Relaxed structures: I4/mmm VNi3(112) on P63/mmc C(0001)

1 cell of VNi3(112) on 4 of C(0001), with [11-1] along [1-100]; the film is strained by −0.3% and −1.6% in the plane and +0.7% along its normal. The learned potential PET-MAD placed the film on the substrate, for up to three pairs of terminations. DFT then relaxed up to 6 Å on each side of the interface, with the rest of the substrate held and the rest of the film rigid, and the same atoms of each slab alone.

The interface (32 C, 18 Ni and 6 V atoms), relaxed in r2SCAN+rVV10:
56
Lattice="0 4.2539 0 -4.912 0 0 0 0 35.84" pbc="T T F"
C -2.475 1.413 6.654
C -0.019 1.413 6.654
C -3.703 2.122 6.654
C -1.247 2.122 6.654
C -3.703 3.541 6.654
C -1.247 3.541 6.654
C -2.475 4.249 6.654
C -0.019 4.249 6.654
C -3.69 0.707 10.157
C -1.234 0.707 10.157
C -3.69 2.125 10.157
C -1.234 2.125 10.157
C -2.462 2.834 10.157
C -0.006 2.834 10.157
C -2.462 4.252 10.157
C -0.006 4.252 10.157
C -4.905 0.132 13.583
C -2.45 0.132 13.584
C -4.905 1.549 13.584
C -2.45 1.549 13.584
C -3.678 2.259 13.584
C -1.222 2.259 13.584
C -3.678 3.676 13.583
C -1.222 3.676 13.583
C -4.903 3.092 16.82
C -4.903 0.25 16.901
C -2.447 0.256 16.874
C -3.673 0.964 16.894
C -1.222 0.964 16.894
C -3.677 2.387 16.894
C -1.218 2.387 16.894
C -2.447 3.093 16.874
Ni -2.447 3.061 18.944
Ni -3.691 0.935 18.981
Ni -1.203 0.935 18.981
V -4.903 3.065 19.01
Ni -4.903 1.66 20.967
V -2.447 1.681 21.006
Ni -3.676 3.796 20.986
Ni -1.218 3.796 20.986
V -4.903 0.287 23.035
Ni -2.447 0.291 23.026
Ni -3.677 2.411 23.016
Ni -1.216 2.411 23.016
V -2.447 3.166 25.038
Ni -3.674 1.038 25.058
Ni -1.219 1.038 25.057
Ni -4.902 3.16 25.051
V -4.903 1.762 27.122
Ni -2.447 1.779 27.097
Ni -3.67 3.904 27.065
Ni -1.225 3.903 27.065
V -2.446 0.39 29.032
Ni -4.902 0.372 29.108
Ni -3.69 2.493 29.084
Ni -1.202 2.493 29.083

The strained slab of I4/mmm VNi3(112) alone (18 Ni and 6 V atoms), relaxed in r2SCAN+rVV10:
24
Lattice="0 4.2539 0 -4.912 0 0 0 0 24" pbc="T T F"
Ni -3.642 1.274 6.942
Ni -1.258 1.274 6.942
Ni -2.45 3.381 6.895
V -4.906 3.38 7.013
Ni -4.906 1.978 8.934
V -2.45 2.006 8.883
Ni -3.675 4.106 8.968
Ni -1.226 4.106 8.968
V -4.907 0.589 11
Ni -2.45 0.599 10.99
Ni -3.677 2.714 10.978
Ni -1.224 2.715 10.978
Ni -3.679 1.345 13.014
Ni -1.223 1.346 13.014
Ni -4.906 3.468 13.008
V -2.452 3.473 12.995
Ni -3.674 4.212 15.022
Ni -1.229 4.211 15.021
V -4.908 2.07 15.079
Ni -2.451 2.087 15.054
V -2.45 0.698 16.989
Ni -3.694 2.801 17.041
Ni -1.206 2.801 17.039
Ni -4.906 0.68 17.065
